Relaxed point defects in Ga6Te5Se (P-62m)

Each is one defect in a periodic cell, named by the atoms that it adds and removes. Nearby atoms may have rearranged, and its site needn't be the most stable one. Unless it was free, the lattice is the bulk crystal's, which may come from another functional.

Te in place of one Ga atom (Ga35Se6Te31, charge -1), loosely relaxed in r2SCAN+rVV10:
72
Lattice="10.4521 6.0345 0 0 12.0691 0 0 0 16.7424" pbc="T T T"
Te 2.022 11.301 0.507
Ga 9.41 7.95 1.088
Ga 9.325 16.232 1.134
Ga 5.678 6.013 1.247
Ga 9.148 12.086 1.241
Ga 2.468 4.013 1.278
Ga 5.729 13.994 1.309
Ga 2.501 8.005 1.382
Ga 5.78 10.151 1.391
Se 0.136 12.062 2.19
Te 0.009 4.013 2.376
Se 3.489 5.974 2.391
Te 7.081 7.994 2.382
Se 6.957 12.101 2.395
Te 10.434 14.131 2.38
Te 6.995 16.089 2.424
Te 3.489 2.036 2.593
Te 3.707 9.763 2.948
Te 1.169 1.973 5.876
Te 4.681 3.989 5.882
Te 1.179 6 5.861
Te 8.161 5.993 5.893
Te 4.714 7.945 5.919
Te 1.163 10.026 5.885
Te 8.149 10.018 5.89
Te 4.684 12.034 5.886
Te 8.15 14.044 5.903
Ga 2.351 3.989 7.137
Ga 2.358 8.01 7.136
Ga 2.351 12.037 7.144
Ga 5.843 5.963 7.217
Ga 9.309 8.006 7.174
Ga 5.823 10.01 7.165
Ga 9.317 12.031 7.165
Ga 5.824 14.056 7.178
Ga 9.305 16.058 7.188
Ga 2.338 4 9.565
Ga 5.829 5.991 9.618
Ga 2.343 8.011 9.562
Ga 9.284 8.019 9.6
Ga 5.811 10.011 9.59
Ga 2.339 12.042 9.572
Ga 9.304 12.043 9.591
Ga 5.811 14.067 9.606
Ga 9.29 16.066 9.614
Te 1.169 1.986 10.846
Te 4.634 4 10.889
Te 1.181 6.007 10.86
Te 8.127 6.008 10.898
Te 4.643 8.008 10.878
Te 1.182 10.023 10.853
Te 8.13 10.037 10.879
Te 4.659 12.033 10.866
Te 8.135 14.042 10.891
Se 10.138 6.104 13.989
Te 3.457 2.167 14.166
Te 3.48 10.087 14.219
Te 6.867 4.016 14.309
Te 10.43 10.139 14.288
Se 3.418 6.107 14.449
Te 0.01 8.093 14.371
Te 6.832 8.149 14.37
Se 6.903 12.096 14.454
Ga 1.925 12.239 14.907
Ga 9.293 7.991 15.398
Ga 9.29 16.275 15.443
Ga 2.344 4.169 15.584
Ga 5.631 6.054 15.557
Ga 9.126 12.115 15.56
Ga 5.762 13.991 15.601
Ga 2.385 8.063 15.667
Ga 5.745 10.248 15.672

Te in place of one Ga atom (Ga35Se6Te31, charge -3), loosely relaxed in r2SCAN+rVV10:
72
Lattice="10.4521 6.0345 0 0 12.0691 0 0 0 16.7424" pbc="T T T"
Te 1.973 11.386 0.422
Ga 2.48 4.038 1.301
Ga 5.672 6.033 1.266
Ga 9.439 7.806 1.328
Ga 2.51 8.155 1.316
Ga 5.651 10.21 1.317
Ga 9.147 12.107 1.258
Ga 5.695 14.018 1.299
Ga 9.477 16.452 1.299
Te 6.959 8.115 2.329
Te 0.018 4.043 2.391
Se 3.46 6.056 2.357
Te 0.01 8.128 2.353
Se 6.923 12.109 2.351
Te 6.979 16.074 2.382
Te 3.472 2.054 2.625
Se 10.073 6.107 2.882
Te 3.629 9.894 2.953
Te 4.647 3.993 5.842
Te 4.682 7.956 5.827
Te 1.145 1.976 5.851
Te 1.172 5.999 5.856
Te 8.072 5.999 5.858
Te 1.14 10.019 5.884
Te 8.137 10.026 5.868
Te 4.673 12.037 5.862
Te 8.13 14.044 5.864
Ga 2.336 3.978 7.129
Ga 2.365 8.01 7.121
Ga 9.271 7.981 7.14
Ga 5.796 9.989 7.122
Ga 2.333 12.042 7.111
Ga 9.304 12.042 7.143
Ga 5.803 14.075 7.143
Ga 9.252 16.083 7.148
Ga 5.787 5.978 7.204
Ga 2.365 8.001 9.549
Ga 2.326 12.044 9.543
Ga 2.341 3.99 9.56
Ga 5.844 5.934 9.597
Ga 9.264 7.988 9.575
Ga 5.801 9.983 9.553
Ga 9.295 12.05 9.568
Ga 5.806 14.077 9.575
Ga 9.26 16.082 9.581
Te 1.151 1.977 10.83
Te 1.172 6.004 10.845
Te 4.676 7.955 10.845
Te 1.164 10.016 10.811
Te 8.125 10.03 10.845
Te 4.658 12.026 10.818
Te 4.626 3.974 10.905
Te 8.129 6 10.932
Te 8.129 14.048 10.873
Te 3.629 9.926 13.904
Se 10.235 6.084 14.006
Te 3.519 2.106 14.134
Te 0.006 4.037 14.393
Se 3.453 6.059 14.448
Se 6.944 12.091 14.449
Te 6.958 16.085 14.369
Te 0.031 8.129 14.458
Te 6.969 8.089 14.459
Ga 2.142 11.975 14.797
Ga 2.416 4.1 15.593
Ga 5.66 6.025 15.574
Ga 9.439 7.859 15.594
Ga 2.486 8.129 15.601
Ga 5.707 10.219 15.586
Ga 9.158 12.102 15.584
Ga 5.786 13.99 15.59
Ga 9.409 16.36 15.596

Te in place of one Ga atom (Ga35Se6Te31, charge -5), relaxed in r2SCAN+rVV10:
72
Lattice="10.4521 6.0345 0 0 12.0691 0 0 0 16.7424" pbc="T T T"
Te 1.967 12.039 0.477
Ga 10.273 7.551 1.015
Ga 9.173 12.007 1.226
Ga 2.582 4.07 1.3
Ga 5.741 6.13 1.296
Ga 5.703 13.962 1.29
Ga 9.394 16.388 1.296
Ga 2.478 8.146 1.37
Ga 5.676 10.113 1.388
Te 7.122 8.119 2.226
Te 0.114 3.933 2.292
Se 6.948 12.064 2.337
Te 6.957 16.049 2.341
Se 3.5 6.112 2.351
Te 10.42 14.105 2.353
Te 3.596 2.198 2.78
Se 9.888 6.066 2.858
Te 3.52 10.004 2.856
Te 1.058 2.189 5.536
Te 1.073 9.998 5.729
Te 1.147 6.075 5.935
Te 4.475 12.119 5.922
Te 4.676 4.074 5.958
Te 8.078 6.033 5.954
Te 4.625 8.07 5.957
Te 7.984 10.103 5.951
Te 8.041 14.067 5.958
Ga 2.27 3.973 7.074
Ga 9.349 8.088 7.069
Ga 2.273 8.173 7.195
Ga 9.259 12.06 7.184
Ga 1.919 12.202 7.161
Ga 5.7 14.045 7.234
Ga 9.309 16.079 7.157
Ga 5.779 6.094 7.254
Ga 5.619 10.171 7.268
Ga 2.766 11.405 9.397
Ga 2.328 3.834 9.508
Ga 9.518 7.957 9.502
Ga 5.843 6.057 9.624
Ga 2.284 8.023 9.626
Ga 9.314 12.021 9.605
Ga 9.373 16.058 9.59
Ga 5.823 10.11 9.695
Ga 5.802 14.017 9.672
Te 1.394 1.693 10.706
Te 4.641 4.043 10.834
Te 1.206 5.88 10.821
Te 8.186 6.032 10.817
Te 8.269 9.931 10.83
Te 4.634 8.038 10.88
Te 8.16 14.059 10.86
Te 1.091 9.899 11.045
Te 4.88 12.073 11.186
Se 10.209 6.068 13.94
Te 3.547 2.179 14.014
Te 3.531 10.007 14.055
Te 0.026 4.049 14.361
Te 6.945 4.03 14.407
Te 6.905 8.12 14.407
Se 6.932 12.093 14.427
Se 3.431 6.113 14.48
Te 10.443 14.144 14.453
Ga 2.083 12.14 14.746
Ga 9.35 7.886 15.512
Ga 2.433 4.089 15.585
Ga 5.646 6.063 15.609
Ga 2.409 8.101 15.647
Ga 9.129 12.083 15.569
Ga 5.744 13.972 15.577
Ga 9.395 16.372 15.576
Ga 5.708 10.253 15.655

Te in place of one Ga atom (Ga35Se6Te31, charge -2, atomic moments summing to 0.6 μB), relaxed in r2SCAN+rVV10:
72
Lattice="10.4521 6.0345 0 0 12.0691 0 0 0 16.7424" pbc="T T T"
Te 2.066 11.357 0.521
Ga 5.654 6.035 1.247
Ga 9.387 7.885 1.222
Ga 9.125 12.104 1.245
Ga 9.375 16.359 1.219
Ga 2.441 4.023 1.285
Ga 5.684 10.195 1.336
Ga 5.689 14.022 1.295
Ga 2.487 8.078 1.352
Te 6.983 8.076 2.348
Te 6.965 4.022 2.394
Se 3.451 6.009 2.364
Te 10.438 10.075 2.386
Se 6.912 12.119 2.359
Te 10.425 14.155 2.357
Te 3.465 2.059 2.614
Se 10.297 6.093 2.56
Te 3.665 9.807 2.965
Te 1.175 1.97 5.868
Te 4.683 3.98 5.856
Te 1.187 5.992 5.857
Te 8.147 5.985 5.862
Te 4.711 7.931 5.89
Te 1.167 10.014 5.884
Te 8.152 10.013 5.88
Te 4.693 12.026 5.875
Te 8.154 14.034 5.88
Ga 2.364 3.981 7.133
Ga 2.367 8.002 7.133
Ga 5.821 9.99 7.149
Ga 2.357 12.031 7.131
Ga 5.848 5.949 7.204
Ga 9.305 7.986 7.156
Ga 9.323 12.028 7.155
Ga 5.829 14.053 7.16
Ga 9.296 16.059 7.166
Ga 2.356 3.992 9.563
Ga 5.861 5.957 9.601
Ga 2.361 7.997 9.558
Ga 9.289 7.997 9.588
Ga 5.818 9.993 9.576
Ga 2.344 12.035 9.56
Ga 9.311 12.034 9.582
Ga 5.822 14.057 9.591
Ga 9.288 16.064 9.596
Te 1.175 1.978 10.838
Te 1.183 10.013 10.833
Te 4.666 12.021 10.85
Te 4.654 3.983 10.89
Te 1.187 5.997 10.859
Te 8.147 5.996 10.917
Te 4.673 7.971 10.853
Te 8.14 10.024 10.87
Te 8.145 14.035 10.882
Se 10.2 6.114 14.034
Te 3.55 9.984 14.017
Te 3.474 2.149 14.146
Te 6.91 4.033 14.334
Te 10.426 10.114 14.332
Se 3.424 6.082 14.443
Te 0.005 8.121 14.423
Te 6.891 8.13 14.405
Se 6.907 12.112 14.445
Ga 2.062 12.091 14.877
Ga 9.342 7.95 15.51
Ga 9.336 16.329 15.522
Ga 2.36 4.14 15.584
Ga 5.633 6.053 15.556
Ga 2.428 8.101 15.631
Ga 5.699 10.247 15.607
Ga 9.125 12.116 15.568
Ga 5.759 14.012 15.587

Se in place of one Ga atom (Ga35Se7Te30, charge +1), loosely relaxed in r2SCAN+rVV10:
72
Lattice="10.4521 6.0345 0 0 12.0691 0 0 0 16.7424" pbc="T T T"
Ga 2.403 4.137 1.226
Ga 5.681 6.044 1.226
Ga 2.398 7.944 1.229
Ga 9.351 7.937 1.228
Ga 5.863 10.176 1.224
Ga 2.197 12.079 1.222
Ga 9.16 12.063 1.21
Ga 5.87 13.982 1.219
Ga 9.351 16.214 1.223
Se 0.004 0.007 2.391
Te 3.485 2.018 2.447
Te 0.016 4.024 2.433
Te 6.972 4.03 2.436
Se 3.488 6.044 2.394
Te 6.96 8.06 2.441
Te 3.485 10.072 2.448
Se 6.97 12.081 2.379
Te 10.442 14.078 2.412
Te 1.158 5.979 5.844
Te 0.935 9.759 5.802
Te 8.106 14.025 5.831
Te 1.116 2.147 5.869
Te 4.659 4.036 5.862
Te 8.141 6.003 5.85
Te 4.619 8.055 5.855
Te 8.141 10.038 5.853
Te 4.912 12.149 5.875
Se 2.352 12.02 6.955
Ga 5.813 6.055 7.141
Ga 2.374 4.063 7.195
Ga 2.311 7.98 7.158
Ga 9.241 8.014 7.169
Ga 5.833 10.007 7.172
Ga 9.295 12.055 7.157
Ga 5.865 14.18 7.226
Ga 9.194 16.037 7.183
Ga 2.333 12.108 9.515
Ga 2.337 4.069 9.611
Ga 5.803 6.045 9.581
Ga 2.333 8.007 9.578
Ga 9.243 8.049 9.589
Ga 5.821 10.018 9.592
Ga 9.29 12.076 9.591
Ga 5.839 14.149 9.64
Ga 9.224 16.068 9.6
Te 1.167 10.088 10.74
Te 1.154 2.007 10.781
Te 4.637 12.075 10.772
Te 4.638 4.059 10.916
Te 1.148 6.043 10.906
Te 8.119 6.03 10.882
Te 4.633 8.038 10.886
Te 8.127 10.066 10.884
Te 8.138 14.058 10.937
Te 3.48 2.017 14.309
Te 0.025 4.014 14.314
Te 0.012 8.06 14.333
Te 6.971 8.059 14.324
Te 3.494 10.066 14.3
Te 6.988 16.097 14.316
Se 0.01 0.008 14.365
Se 3.493 6.044 14.377
Se 6.967 12.072 14.366
Ga 2.401 4.135 15.537
Ga 5.692 6.038 15.532
Ga 9.362 7.937 15.534
Ga 2.406 7.951 15.536
Ga 5.865 10.171 15.534
Ga 2.203 12.07 15.528
Ga 9.17 12.06 15.515
Ga 5.872 13.979 15.523
Ga 9.363 16.214 15.535

Se in place of one Ga atom (Ga35Se7Te30, charge -1), relaxed in r2SCAN+rVV10:
72
Lattice="10.4521 6.0345 0 0 12.0691 0 0 0 16.7424" pbc="T T T"
Se 1.853 12.781 0.685
Ga 5.956 13.941 1.063
Ga 2.408 4.182 1.158
Ga 5.668 6.055 1.248
Ga 9.188 12.044 1.234
Ga 9.34 7.814 1.349
Ga 2.435 8.088 1.345
Ga 5.706 10.156 1.306
Ga 9.345 16.276 1.362
Te 3.534 14.039 2.16
Se 6.959 12.075 2.329
Te 0.051 3.991 2.405
Se 3.459 6.044 2.37
Te 6.912 8.084 2.444
Te 10.429 14.074 2.45
Te 6.867 16.022 2.413
Te 3.466 10.078 2.639
Se 9.997 5.988 2.78
Te 1.151 1.938 5.857
Te 4.626 3.965 5.906
Te 1.168 5.977 5.89
Te 8.082 5.963 5.92
Te 4.638 7.973 5.851
Te 1.146 9.993 5.869
Te 8.129 10.007 5.861
Te 4.65 12.02 5.863
Te 8.121 14.025 5.89
Ga 9.28 7.986 7.142
Ga 5.797 9.989 7.13
Ga 2.322 12.003 7.138
Ga 2.297 3.948 7.166
Ga 5.77 6.001 7.198
Ga 2.331 8.001 7.166
Ga 9.292 12.018 7.158
Ga 5.803 14.022 7.177
Ga 9.287 16.034 7.182
Ga 2.309 3.97 9.593
Ga 5.8 6.015 9.604
Ga 2.32 8.005 9.596
Ga 9.288 8.007 9.568
Ga 5.799 10 9.561
Ga 2.32 12.017 9.567
Ga 9.287 12.026 9.587
Ga 5.807 14.047 9.6
Ga 9.282 16.041 9.606
Te 1.152 1.948 10.867
Te 4.643 4.002 10.864
Te 1.156 5.987 10.882
Te 8.132 6.001 10.873
Te 4.637 8.014 10.893
Te 1.157 10.018 10.882
Te 8.117 10.011 10.858
Te 4.645 12.015 10.856
Te 8.123 14.026 10.894
Te 3.649 2.21 14.06
Te 0.021 3.998 14.333
Te 7.094 4.107 14.324
Te 3.543 10.099 14.293
Se 7.04 12.029 14.328
Se 0.032 0.043 14.353
Se 3.498 6.145 14.39
Te 0.032 8.101 14.39
Te 7 8.078 14.363
Ga 2.363 12.291 15.172
Ga 5.983 13.995 15.386
Ga 2.432 4.166 15.47
Ga 9.212 12.073 15.544
Ga 5.698 6.07 15.553
Ga 9.392 7.93 15.648
Ga 2.411 8.024 15.643
Ga 5.888 10.19 15.607
Ga 9.438 16.261 15.654

Se in place of one Ga atom (Ga35Se7Te30, charge -3), loosely relaxed in r2SCAN+rVV10:
72
Lattice="10.4521 6.0345 0 0 12.0691 0 0 0 16.7424" pbc="T T T"
Se 1.81 12.01 0.479
Ga 10.343 7.471 1.031
Ga 2.64 4.085 1.327
Ga 5.78 6.119 1.328
Ga 9.216 11.978 1.267
Ga 5.756 13.93 1.328
Ga 2.513 8.112 1.375
Ga 5.742 10.096 1.434
Ga 9.422 16.362 1.364
Te 0.184 3.889 2.302
Te 7.162 8.092 2.293
Se 3.553 6.111 2.409
Te 0.022 8.037 2.39
Se 7.005 12.048 2.394
Te 6.967 16.03 2.387
Te 3.584 2.108 2.714
Te 3.513 10.053 2.786
Se 9.957 6.04 2.916
Te 1.109 1.988 5.833
Te 1.133 6.011 5.848
Te 4.635 8.005 5.784
Te 1.1 10.035 5.842
Te 8.103 10.04 5.838
Te 4.636 12.065 5.849
Te 4.609 4.047 5.858
Te 8.027 6.014 5.896
Te 8.096 14.064 5.857
Ga 2.287 3.99 7.122
Ga 2.323 8.04 7.093
Ga 9.239 8.012 7.127
Ga 5.761 10.014 7.098
Ga 2.289 12.05 7.09
Ga 9.259 12.053 7.128
Ga 5.765 14.103 7.128
Ga 9.237 16.088 7.145
Ga 5.721 6.05 7.204
Ga 2.317 8.03 9.528
Ga 5.768 10.021 9.535
Ga 2.283 12.062 9.525
Ga 2.296 4.014 9.55
Ga 5.771 6.034 9.601
Ga 9.241 8.024 9.558
Ga 9.252 12.069 9.553
Ga 5.764 14.105 9.557
Ga 9.24 16.089 9.572
Te 1.123 1.999 10.828
Te 1.13 6.031 10.832
Te 1.136 10.039 10.814
Te 8.091 10.05 10.839
Te 4.614 12.054 10.803
Te 4.598 4.025 10.875
Te 8.086 6.027 10.884
Te 4.607 8.042 10.876
Te 8.085 14.067 10.861
Se 10.277 6.04 14.019
Te 3.565 2.127 14.141
Te 3.552 10.027 14.143
Te 0.077 4.042 14.382
Te 6.958 8.114 14.438
Te 6.98 16.078 14.433
Se 3.495 6.102 14.474
Te 0.028 8.115 14.478
Se 6.984 12.069 14.454
Ga 2.109 12.115 14.945
Ga 9.394 7.878 15.547
Ga 2.481 4.119 15.618
Ga 5.698 6.051 15.635
Ga 9.191 12.069 15.591
Ga 5.825 13.949 15.619
Ga 9.417 16.355 15.639
Ga 2.456 8.06 15.654
Ga 5.772 10.232 15.7

Se in place of one Ga atom (Ga35Se7Te30, charge -5), loosely relaxed in r2SCAN+rVV10:
72
Lattice="10.4521 6.0345 0 0 12.0691 0 0 0 16.7424" pbc="T T T"
Ga 2.391 11.892 1.149
Ga 2.361 4.048 1.226
Ga 2.491 7.935 1.167
Ga 6.493 10.052 1.151
Ga 9.192 11.997 1.229
Ga 5.965 13.849 1.182
Ga 9.408 16.122 1.218
Ga 5.737 6.004 1.283
Ga 9.281 7.828 1.337
Se 3.477 5.97 2.344
Te 3.753 9.944 2.33
Se 0.145 11.963 2.304
Te 3.536 14.01 2.35
Te 0.091 7.972 2.373
Te 7.009 16.015 2.403
Te 0 3.933 2.479
Se 7.12 12.17 2.524
Te 7.014 7.799 2.761
Te 1.062 9.922 5.371
Te 4.84 12.204 5.472
Te 1.074 5.865 5.769
Te 1.37 1.78 5.939
Te 4.661 4.124 5.88
Te 8.159 6.064 5.867
Te 4.469 8.187 6.049
Te 7.909 10.045 5.952
Te 8.149 14.167 5.988
Ga 1.96 8.041 6.936
Ga 9.447 8.173 6.916
Ga 5.737 14.035 7.046
Ga 9.53 16.186 7.035
Ga 2.285 3.895 7.062
Ga 5.822 6.168 7.111
Ga 9.205 11.984 7.053
Ga 4.886 10.5 7.389
Se 2.542 11.077 8.186
Ga 2.189 8.615 9.329
Ga 9.335 8.054 9.369
Ga 2.299 4.117 9.485
Ga 5.805 6.154 9.514
Ga 9.364 12.087 9.473
Ga 5.755 14.094 9.508
Ga 9.472 16.214 9.485
Ga 5.818 10.252 9.615
Ga 2.455 11.993 10.337
Te 8.157 14.165 10.634
Te 4.522 8.178 10.675
Te 4.647 4.106 10.758
Te 1.186 6.125 10.762
Te 8.128 6.11 10.772
Te 8.185 10.069 10.764
Te 1.137 2.122 10.869
Te 4.895 12.19 11.24
Te 0.971 10.029 11.316
Te 3.295 9.952 14.046
Se 7.102 12.191 14.195
Te 6.966 4.092 14.328
Se 3.486 5.963 14.399
Te 6.775 8.222 14.408
Te 10.412 9.983 14.364
Te 3.49 14.045 14.351
Te 10.412 14.002 14.356
Se 10.346 6.086 14.463
Ga 2.35 4.071 15.55
Ga 2.368 7.918 15.471
Ga 2.201 11.939 15.453
Ga 5.939 13.935 15.486
Ga 9.342 16.163 15.534
Ga 5.684 6.117 15.581
Ga 9.133 7.976 15.636
Ga 5.528 10.667 15.647
Ga 9.104 11.999 15.56

Se in place of one Ga atom (Ga35Se7Te30, charge -2, atomic moments summing to 0.6 μB), relaxed in r2SCAN+rVV10:
72
Lattice="10.4521 6.0345 0 0 12.0691 0 0 0 16.7424" pbc="T T T"
Se 1.892 12.489 0.627
Ga 10.089 7.614 1.103
Ga 2.558 4.123 1.245
Ga 9.199 11.992 1.249
Ga 5.855 13.912 1.227
Ga 5.765 6.096 1.311
Ga 2.489 8.064 1.377
Ga 5.747 10.073 1.42
Ga 9.405 16.303 1.367
Te 0.147 3.933 2.346
Te 7.137 8.059 2.325
Se 3.542 6.062 2.408
Te 0.007 8.011 2.414
Se 6.995 12.036 2.384
Te 6.954 16.015 2.393
Te 3.6 2.078 2.54
Te 3.484 10.049 2.706
Se 9.968 5.988 2.879
Te 1.117 1.972 5.845
Te 4.631 7.992 5.797
Te 1.105 10.028 5.848
Te 8.104 10.034 5.838
Te 4.605 4.017 5.882
Te 1.14 6.004 5.864
Te 8.038 6.004 5.9
Te 4.63 12.056 5.855
Te 8.095 14.059 5.866
Ga 2.276 3.979 7.139
Ga 2.321 8.036 7.109
Ga 9.242 8.013 7.128
Ga 5.767 10.007 7.099
Ga 2.291 12.035 7.111
Ga 9.261 12.047 7.134
Ga 5.775 14.074 7.147
Ga 5.734 6.042 7.194
Ga 9.244 16.078 7.152
Ga 2.311 8.031 9.541
Ga 5.772 10.02 9.535
Ga 2.285 12.051 9.541
Ga 2.29 4.009 9.566
Ga 5.765 6.037 9.598
Ga 9.245 8.031 9.557
Ga 9.259 12.065 9.56
Ga 5.779 14.086 9.574
Ga 9.249 16.077 9.578
Te 1.12 1.989 10.834
Te 1.132 6.028 10.844
Te 1.135 10.034 10.834
Te 8.092 10.049 10.84
Te 4.618 12.042 10.814
Te 4.608 4.023 10.864
Te 8.092 6.024 10.866
Te 4.606 8.046 10.878
Te 8.097 14.059 10.875
Te 3.603 2.154 14.083
Se 10.359 6.035 14.135
Te 0.067 4.024 14.349
Te 3.519 10.066 14.273
Se 3.5 6.108 14.445
Te 0.023 8.082 14.438
Te 6.948 8.093 14.412
Se 6.994 12.04 14.415
Te 7.03 16.096 14.416
Ga 2.179 12.22 15.071
Ga 2.474 4.116 15.543
Ga 9.372 7.894 15.531
Ga 5.872 13.95 15.53
Ga 5.696 6.043 15.62
Ga 9.192 12.051 15.57
Ga 9.436 16.295 15.64
Ga 2.423 8.016 15.666
Ga 5.813 10.207 15.702
